Relaxed structures: C2/c LiTa3O8(110) on Fm-3m BaTe(100)

2 cells of LiTa3O8(110) on 3 of BaTe(100), with [001] along [011]; the film is strained by +0.4% and −1.4% in the plane and +0.4% along its normal. The learned potential PET-MAD placed the film on the substrate, for up to three pairs of terminations. DFT then relaxed up to 6 Å on each side of the interface, with the rest of the substrate held and the rest of the film rigid, and the same atoms of each slab alone.

The interface (18 Ba, 12 Li, 96 O, 36 Ta and 18 Te atoms), relaxed in r2SCAN+rVV10:
180
Lattice="4.9642 0 0 0 14.8927 0 0 0 57.6" pbc="T T F"
Te 0.005 0.005 7.17
Ba 2.488 2.485 7.249
Te 0.005 4.969 7.17
Ba 2.488 7.449 7.249
Te 0.005 9.933 7.17
Ba 2.488 12.414 7.249
Ba 0.006 0.006 10.65
Te 2.486 2.488 10.671
Ba 0.006 4.97 10.65
Te 2.486 7.453 10.671
Ba 0.006 9.934 10.65
Te 2.486 12.417 10.671
Te 0 0 14.173
Ba 2.482 2.482 14.173
Te 0 4.964 14.173
Ba 2.482 7.446 14.173
Te 0 9.928 14.173
Ba 2.482 12.411 14.173
Ba 0 0 17.683
Te 2.482 2.482 17.683
Ba 0 4.964 17.683
Te 2.482 7.446 17.683
Ba 0 9.928 17.683
Te 2.482 12.411 17.683
Ba 2.481 7.419 21.145
Ba 2.481 2.468 21.241
Te 4.962 4.958 21.186
Te 4.961 9.928 21.17
Ba 2.478 12.433 21.155
Te 4.96 14.882 21.215
Te 2.452 7.512 24.575
Ba 4.945 9.953 24.575
Te 2.437 12.36 24.606
Ba 0.002 4.882 24.723
Te 2.486 2.432 24.759
Ba 0.006 14.883 24.773
Li 3.195 7.087 27.067
Li 2.839 13.293 27.112
O 4.705 13.444 27.145
O 4.623 5.8 27.168
O 1.943 7.144 28.444
O 2.058 14.554 28.408
Ta 0.356 6.136 28.787
Ta 0.394 13.67 28.803
O 4.389 7.906 29.016
O 1.438 12.017 29.086
O 4.516 0.525 29.164
O 1.368 4.534 29.167
O 2.335 2.155 29.917
O 2.332 9.609 29.918
O 3.773 13.037 29.908
O 3.729 5.614 29.953
Ta 2.894 0.39 30.056
Ta 2.854 7.823 30.079
Ta 2.757 11.446 30.344
Ta 2.755 3.993 30.35
O 1.232 6.853 30.931
O 1.268 14.285 30.932
O 4.46 3.25 31.018
O 4.462 10.698 31.006
O 3.717 0.342 31.811
O 3.715 7.807 31.805
O 1.943 4.22 32.005
O 1.94 11.673 31.996
Ta 0.338 7.044 32.642
Ta 0.343 14.489 32.63
Ta 0.29 3.18 32.73
Ta 0.287 10.634 32.727
O 1.076 1.489 32.788
O 1.073 8.941 32.788
O 4.426 5.303 32.876
O 4.428 12.743 32.872
O 1.92 6.445 33.637
O 1.92 13.891 33.637
O 3.671 2.985 33.698
O 3.671 10.431 33.698
Li 2.78 1.167 33.97
Ta 2.79 4.769 34.012
Li 2.78 8.614 33.97
Ta 2.79 12.215 34.012
O 1.179 3.858 34.417
O 1.179 11.304 34.417
O 4.513 0.121 34.507
O 4.513 7.567 34.507
O 3.496 5.009 35.721
O 3.496 12.456 35.721
O 1.863 1.271 35.809
O 1.863 8.717 35.809
Ta 0.254 0.357 36.217
Ta 0.254 7.803 36.217
Li 0.263 3.958 36.263
Li 0.263 11.405 36.263
O 4.338 2.141 36.531
O 4.338 9.587 36.531
O 1.124 6.128 36.592
O 1.124 13.574 36.592
O 3.585 7.274 37.35
O 3.585 14.721 37.35
O 1.976 3.644 37.408
O 1.976 11.09 37.408
Ta 2.723 1.951 37.509
Ta 2.733 5.55 37.538
Ta 2.723 9.397 37.509
Ta 2.733 12.996 37.538
O 1.096 0.927 38.247
O 1.096 8.373 38.247
O 4.337 4.716 38.311
O 4.337 12.162 38.311
O 3.596 1.9 39.218
O 3.596 9.346 39.218
O 1.872 5.694 39.284
O 1.872 13.14 39.284
Ta 0.237 1.073 39.994
Ta 0.245 4.67 40.021
Ta 0.237 8.519 39.994
Ta 0.245 12.116 40.021
O 0.994 2.977 40.122
O 0.994 10.423 40.122
O 4.349 6.794 40.181
O 4.349 14.24 40.181
O 1.845 0.492 40.94
O 1.845 7.938 40.94
O 3.596 4.478 41.002
O 3.596 11.925 41.002
Li 2.705 2.661 41.273
Ta 2.716 6.262 41.315
Li 2.705 10.107 41.273
Ta 2.716 13.709 41.315
O 1.104 5.351 41.72
O 1.104 12.798 41.72
O 4.438 1.614 41.81
O 4.438 9.061 41.81
O 3.421 6.503 43.024
O 3.421 13.949 43.024
O 1.788 2.764 43.113
O 1.788 10.211 43.113
Ta 0.179 1.85 43.52
Ta 0.179 9.297 43.52
Li 0.188 5.452 43.566
Li 0.188 12.898 43.566
O 4.263 3.634 43.834
O 4.263 11.081 43.834
O 1.05 0.175 43.895
O 1.05 7.621 43.895
O 3.513 1.319 44.663
O 1.889 5.138 44.736
O 3.513 8.765 44.663
O 1.889 12.585 44.736
Ta 2.676 3.451 44.796
Ta 2.676 10.898 44.796
Ta 2.621 7.038 44.911
Ta 2.621 14.484 44.911
O 1.034 2.392 45.517
O 1.034 9.838 45.517
O 4.207 6.252 45.724
O 4.207 13.698 45.724
O 3.466 3.364 46.511
O 3.466 10.81 46.511
O 1.695 7.215 46.601
O 1.695 14.661 46.601
Ta 0.207 2.604 47.171
Ta 0.207 10.051 47.171
Ta 0.084 6.224 47.463
Ta 0.084 13.671 47.463
O 4.17 1.022 47.617
O 0.608 4.446 47.627
O 4.17 8.469 47.617
O 0.608 11.892 47.627
O 1.563 2.068 48.394
O 3.472 6.143 48.446
O 1.563 9.514 48.394
O 3.472 13.59 48.446
Ta 2.591 0.455 48.776
Ta 2.591 7.901 48.776
O 0.968 6.913 49.124
O 0.968 14.359 49.124
O 3.254 0.73 50.411
O 3.254 8.176 50.411
Li 4.872 7.38 50.53
Li 4.872 14.827 50.53

The strained slab of C2/c LiTa3O8(110) alone (12 Li, 96 O and 36 Ta atoms), relaxed in r2SCAN+rVV10:
144
Lattice="4.9642 0 0 0 14.8927 0 0 0 38.4" pbc="T T F"
O 4.618 5.873 7.51
O 4.617 13.32 7.509
Li 3.336 7.224 7.575
Li 3.336 14.672 7.575
O 1.936 7.152 8.784
O 1.936 14.598 8.784
Ta 0.357 6.111 9.119
Ta 0.357 13.558 9.118
O 4.367 0.438 9.364
O 4.367 7.883 9.364
O 1.378 4.503 9.504
O 1.377 11.949 9.505
O 2.333 2.136 10.304
O 3.728 5.588 10.305
O 2.333 9.583 10.304
O 3.728 13.035 10.305
Ta 2.845 0.353 10.45
Ta 2.844 7.8 10.45
Ta 2.741 3.986 10.723
Ta 2.741 11.433 10.723
O 1.229 6.835 11.301
O 1.229 14.281 11.301
O 4.449 3.233 11.388
O 4.449 10.681 11.388
O 3.709 0.341 12.173
O 3.709 7.788 12.173
O 1.926 4.211 12.378
O 1.926 11.658 12.378
Ta 0.328 7.027 13.01
Ta 0.328 14.473 13.01
Ta 0.273 3.167 13.102
Ta 0.273 10.614 13.102
O 1.061 1.474 13.165
O 4.41 5.287 13.247
O 1.061 8.921 13.165
O 4.409 12.734 13.247
O 1.904 6.429 14.011
O 1.904 13.876 14.011
O 3.655 2.97 14.073
O 3.655 10.416 14.073
Li 2.764 1.152 14.345
Li 2.764 8.598 14.345
Ta 2.774 4.753 14.387
Ta 2.774 12.2 14.387
O 1.163 3.843 14.792
O 1.163 11.289 14.792
O 4.496 0.106 14.882
O 4.496 7.552 14.882
O 3.48 4.994 16.096
O 3.48 12.44 16.096
O 1.847 1.255 16.184
O 1.847 8.702 16.184
Ta 0.238 0.341 16.592
Li 0.247 3.943 16.638
Ta 0.238 7.788 16.592
Li 0.247 11.389 16.638
O 4.322 2.126 16.905
O 4.322 9.572 16.905
O 1.108 6.112 16.966
O 1.108 13.559 16.966
O 3.569 7.259 17.725
O 3.569 14.705 17.725
O 1.96 3.628 17.783
O 1.96 11.075 17.783
Ta 2.707 1.936 17.884
Ta 2.717 5.534 17.913
Ta 2.707 9.382 17.884
Ta 2.717 12.98 17.913
O 1.08 0.911 18.622
O 1.08 8.358 18.622
O 4.321 4.701 18.686
O 4.321 12.147 18.686
O 3.58 1.885 19.593
O 3.58 9.331 19.593
O 1.856 5.678 19.658
O 1.856 13.125 19.658
Ta 0.221 1.058 20.369
Ta 0.229 4.655 20.395
Ta 0.221 8.504 20.369
Ta 0.229 12.101 20.395
O 0.978 2.962 20.497
O 0.978 10.408 20.497
O 4.333 6.779 20.555
O 4.333 14.225 20.555
O 1.829 0.477 21.315
O 1.829 7.923 21.315
O 3.58 4.463 21.376
O 3.58 11.909 21.376
Li 2.689 2.646 21.648
Li 2.689 10.092 21.648
Ta 2.699 6.247 21.69
Ta 2.699 13.693 21.69
O 1.088 5.336 22.095
O 1.088 12.783 22.095
O 4.421 1.599 22.185
O 4.421 9.046 22.185
O 3.405 6.487 23.399
O 3.405 13.934 23.399
O 1.772 2.749 23.488
O 1.772 10.195 23.488
Ta 0.163 1.835 23.895
Li 0.172 5.436 23.941
Ta 0.163 9.281 23.895
Li 0.172 12.883 23.941
O 4.247 3.619 24.209
O 4.247 11.065 24.209
O 1.033 0.16 24.27
O 1.033 7.606 24.27
O 3.497 1.303 25.038
O 3.497 8.75 25.038
O 1.873 5.123 25.111
O 1.873 12.569 25.111
Ta 2.66 3.436 25.171
Ta 2.66 10.882 25.171
Ta 2.605 7.023 25.285
Ta 2.605 14.469 25.285
O 1.018 2.377 25.891
O 1.018 9.823 25.891
O 4.191 6.237 26.099
O 4.191 13.683 26.099
O 3.45 3.348 26.886
O 3.45 10.795 26.886
O 1.679 7.199 26.976
O 1.679 14.646 26.976
Ta 0.191 2.589 27.546
Ta 0.191 10.035 27.546
Ta 0.068 6.209 27.838
Ta 0.068 13.655 27.838
O 4.154 1.007 27.992
O 0.592 4.43 28.002
O 4.154 8.453 27.992
O 0.592 11.877 28.002
O 1.547 2.052 28.769
O 3.455 6.128 28.821
O 1.547 9.499 28.769
O 3.455 13.574 28.821
Ta 2.575 0.44 29.151
Ta 2.575 7.886 29.151
O 0.952 6.897 29.498
O 0.952 14.344 29.498
O 3.238 0.715 30.785
O 3.238 8.161 30.785
Li 4.856 7.365 30.905
Li 4.856 14.811 30.905

The interface (18 Ba, 12 Li, 96 O, 36 Ta and 18 Te atoms), relaxed in r2SCAN+rVV10:
180
Lattice="4.9642 0 0 0 14.8927 0 0 0 57.6" pbc="T T F"
Te 0.005 0.005 7.174
Te 0.005 4.969 7.174
Te 0.005 9.933 7.174
Ba 2.488 2.485 7.253
Ba 2.488 7.449 7.253
Ba 2.488 12.414 7.253
Ba 0.006 0.006 10.654
Te 2.486 2.488 10.675
Ba 0.006 4.97 10.654
Te 2.486 7.453 10.675
Ba 0.006 9.934 10.654
Te 2.486 12.417 10.675
Te 0 0 14.177
Ba 2.482 2.482 14.177
Te 0 4.964 14.177
Ba 2.482 7.446 14.177
Te 0 9.928 14.177
Ba 2.482 12.411 14.177
Ba 0 0 17.687
Te 2.482 2.482 17.687
Ba 0 4.964 17.687
Te 2.482 7.446 17.687
Ba 0 9.928 17.687
Te 2.482 12.411 17.687
Te 4.949 14.883 21.131
Ba 2.464 2.476 21.206
Te 4.945 9.874 21.244
Ba 2.466 12.381 21.182
Te 4.943 4.984 21.259
Ba 2.456 7.436 21.291
Ba 4.943 14.843 24.536
Te 2.466 12.456 24.596
Te 2.466 2.361 24.664
Ba 4.878 4.821 24.795
Ba 4.914 10.022 24.805
Te 2.376 7.424 25.254
O 0.37 3.755 27.168
O 0.338 11.042 27.191
Li 1.772 6.965 27.976
O 2.623 5.12 28.449
O 2.634 12.526 28.473
Ta 1.05 4.055 28.74
Ta 1.019 11.525 28.723
O 0.21 5.874 29.085
O 0.198 13.374 29.124
O 1.992 2.359 29.183
O 2.012 9.912 29.2
Li 1.129 0.203 29.334
O 2.999 7.516 29.795
O 2.962 0.061 29.935
O 4.391 3.535 29.922
Ta 3.576 5.736 30.043
O 4.388 11.016 29.952
Ta 3.535 13.126 30.05
Ta 3.427 9.378 30.325
Ta 3.429 1.943 30.36
O 0.182 1.097 30.939
O 1.951 4.744 30.962
O 0.146 8.581 31.002
O 1.931 12.213 30.985
O 4.385 5.708 31.808
O 4.378 13.157 31.831
O 2.609 2.119 32.008
O 2.615 9.543 31.988
Ta 1.01 4.948 32.621
Ta 0.982 12.379 32.638
Ta 0.948 1.083 32.739
Ta 0.947 8.529 32.724
O 0.118 3.178 32.847
O 1.738 6.835 32.785
O 1.732 14.303 32.803
O 0.127 10.626 32.867
O 2.582 4.336 33.637
O 2.582 11.783 33.637
O 4.333 0.876 33.698
O 4.333 8.323 33.698
Ta 3.452 2.66 34.012
Li 3.442 6.505 33.97
Ta 3.452 10.106 34.012
Li 3.442 13.951 33.97
O 1.841 1.749 34.417
O 1.841 9.196 34.417
O 0.21 5.459 34.507
O 0.21 12.905 34.507
O 4.158 2.901 35.721
O 4.158 10.347 35.721
O 2.525 6.609 35.809
O 2.525 14.055 35.809
Ta 0.916 5.694 36.217
Ta 0.916 13.141 36.217
Li 0.925 1.85 36.263
Li 0.925 9.296 36.263
O 0.036 0.032 36.53
O 0.036 7.479 36.53
O 1.786 4.019 36.592
O 1.786 11.466 36.592
O 4.247 5.166 37.35
O 4.247 12.612 37.35
O 2.638 1.535 37.408
O 2.638 8.981 37.408
Ta 3.396 3.441 37.538
Ta 3.385 7.289 37.509
Ta 3.396 10.887 37.538
Ta 3.385 14.735 37.509
O 1.758 6.264 38.247
O 1.758 13.711 38.247
O 0.035 2.607 38.311
O 0.035 10.054 38.311
O 4.258 7.238 39.218
O 4.258 14.684 39.218
O 2.534 3.585 39.283
O 2.534 11.031 39.283
Ta 0.907 2.562 40.021
Ta 0.899 6.411 39.994
Ta 0.907 10.008 40.021
Ta 0.899 13.857 39.994
O 1.656 0.868 40.122
O 1.656 8.315 40.122
O 0.047 4.685 40.181
O 0.047 12.132 40.181
O 2.507 5.83 40.94
O 2.507 13.276 40.94
O 4.258 2.37 41.002
O 4.258 9.816 41.002
Li 3.367 0.552 41.273
Ta 3.377 4.154 41.315
Li 3.367 7.999 41.273
Ta 3.377 11.6 41.315
O 1.766 3.243 41.72
O 1.766 10.689 41.72
O 0.136 6.952 41.81
O 0.136 14.399 41.81
O 4.083 4.394 43.024
O 4.083 11.841 43.024
O 2.45 0.656 43.113
O 2.45 8.102 43.113
Ta 0.841 7.188 43.52
Ta 0.841 14.634 43.52
Li 0.85 3.343 43.566
Li 0.85 10.79 43.566
O 4.925 1.526 43.834
O 4.925 8.972 43.834
O 1.712 5.513 43.895
O 1.712 12.959 43.895
O 2.557 3.001 44.729
O 4.178 6.681 44.691
O 2.557 10.447 44.729
O 4.178 14.128 44.691
Ta 3.345 1.327 44.793
Ta 3.345 8.773 44.793
Ta 3.297 4.918 44.921
Ta 3.297 12.364 44.921
O 1.688 0.28 45.508
O 1.688 7.727 45.508
O 4.86 4.133 45.712
O 4.86 11.58 45.712
O 2.318 5.085 46.543
O 2.318 12.531 46.543
O 4.096 1.296 46.594
O 4.096 8.742 46.594
Ta 0.854 0.415 47.158
Ta 0.854 7.862 47.158
Ta 0.728 4.128 47.507
Ta 0.728 11.574 47.507
O 1.301 2.314 47.624
O 4.839 6.294 47.61
O 1.301 9.76 47.624
O 4.839 13.741 47.61
Li 3.152 2.157 48.19
Li 3.152 9.604 48.19
O 2.277 0.014 48.331
O 2.277 7.461 48.331
O 4.053 3.923 48.406
O 4.053 11.369 48.406
Ta 3.237 5.763 48.843
Ta 3.237 13.21 48.843
O 1.611 4.767 49.063
O 1.611 12.214 49.063
O 3.814 6.178 50.406
O 3.814 13.624 50.406

The strained slab of C2/c LiTa3O8(110) alone (12 Li, 96 O and 36 Ta atoms), relaxed in r2SCAN+rVV10:
144
Lattice="4.9642 0 0 0 14.8927 0 0 0 38.4" pbc="T T F"
O 0.436 3.647 7.563
O 0.436 11.093 7.563
O 2.674 5.014 8.903
O 2.674 12.46 8.904
Ta 1.036 4.039 9.12
Ta 1.036 11.485 9.12
O 1.984 2.335 9.631
O 0.219 5.878 9.572
O 1.983 9.781 9.631
O 0.218 13.324 9.573
Li 1.119 0.192 9.746
Li 1.119 7.639 9.745
O 2.961 0.029 10.346
O 2.961 7.475 10.346
O 4.394 3.501 10.356
O 4.394 10.947 10.356
Ta 3.543 5.664 10.47
Ta 3.543 13.11 10.47
Ta 3.417 1.926 10.789
Ta 3.417 9.372 10.789
O 0.171 1.049 11.374
O 1.954 4.715 11.428
O 0.171 8.495 11.374
O 1.954 12.162 11.429
O 4.378 5.655 12.254
O 4.378 13.101 12.255
O 2.598 2.072 12.444
O 2.597 9.518 12.444
Ta 0.983 4.893 13.06
Ta 0.983 12.339 13.061
Ta 0.933 1.038 13.167
O 1.722 6.805 13.234
Ta 0.933 8.484 13.167
O 1.722 14.252 13.234
O 0.109 3.121 13.281
O 0.109 10.568 13.281
O 4.321 0.826 14.134
O 2.57 4.286 14.072
O 4.321 8.273 14.134
O 2.57 11.733 14.072
Ta 3.44 2.61 14.448
Li 3.429 6.455 14.406
Ta 3.44 10.056 14.448
Li 3.429 13.902 14.406
O 1.829 1.699 14.853
O 0.198 5.409 14.942
O 1.829 9.146 14.853
O 0.198 12.855 14.942
O 4.146 2.851 16.156
O 2.513 6.559 16.245
O 4.146 10.297 16.156
O 2.513 14.005 16.245
Li 0.913 1.8 16.699
Ta 0.904 5.644 16.652
Li 0.913 9.246 16.699
Ta 0.904 13.091 16.652
O 1.774 3.969 17.027
O 0.024 7.429 16.966
O 1.774 11.416 17.027
O 0.024 14.875 16.966
O 2.626 1.485 17.844
O 4.235 5.116 17.785
O 2.626 8.931 17.844
O 4.235 12.562 17.785
Ta 3.373 7.239 17.945
Ta 3.373 14.685 17.945
Ta 3.383 3.391 17.974
Ta 3.383 10.837 17.974
O 0.023 2.557 18.747
O 1.746 6.214 18.683
O 0.023 10.004 18.747
O 1.746 13.661 18.683
O 2.522 3.535 19.719
O 4.246 7.188 19.654
O 2.522 10.981 19.719
O 4.246 14.634 19.654
Ta 0.886 6.361 20.429
Ta 0.886 13.807 20.429
Ta 0.895 2.511 20.456
Ta 0.895 9.958 20.456
O 1.643 0.818 20.558
O 0.034 4.635 20.616
O 1.643 8.265 20.558
O 0.034 12.082 20.616
O 4.246 2.32 21.437
O 2.495 5.78 21.375
O 4.246 9.766 21.437
O 2.495 13.226 21.375
Li 3.355 0.502 21.709
Li 3.355 7.949 21.709
Ta 3.365 4.104 21.751
Ta 3.365 11.55 21.751
O 1.754 3.193 22.156
O 0.123 6.902 22.245
O 1.754 10.639 22.156
O 0.123 14.349 22.245
O 2.438 0.606 23.548
O 4.071 4.344 23.46
O 2.438 8.052 23.548
O 4.071 11.791 23.46
Li 0.838 3.293 24.002
Ta 0.829 7.138 23.955
Li 0.838 10.74 24.002
Ta 0.829 14.584 23.955
O 4.913 1.476 24.269
O 1.699 5.463 24.33
O 4.913 8.922 24.269
O 1.699 12.909 24.33
O 4.166 6.631 25.126
O 4.166 14.078 25.126
Ta 3.332 1.277 25.229
O 2.545 2.951 25.165
Ta 3.332 8.723 25.229
O 2.545 10.397 25.165
Ta 3.285 4.868 25.357
Ta 3.285 12.314 25.357
O 1.676 0.23 25.944
O 1.676 7.677 25.944
O 4.848 4.083 26.148
O 4.848 11.53 26.148
O 4.084 1.246 27.029
O 2.305 5.035 26.978
O 4.084 8.692 27.029
O 2.305 12.481 26.978
Ta 0.842 0.365 27.594
Ta 0.842 7.812 27.594
Ta 0.716 4.078 27.942
Ta 0.716 11.524 27.942
O 4.827 6.244 28.045
O 4.827 13.691 28.045
O 1.288 2.264 28.059
O 1.288 9.71 28.059
Li 3.14 2.107 28.625
Li 3.14 9.553 28.625
O 4.041 3.873 28.841
O 2.265 7.411 28.766
O 4.041 11.319 28.841
O 2.265 14.857 28.766
Ta 3.224 5.713 29.279
Ta 3.224 13.16 29.279
O 1.599 4.717 29.498
O 1.599 12.164 29.498
O 3.802 6.128 30.842
O 3.802 13.574 30.842
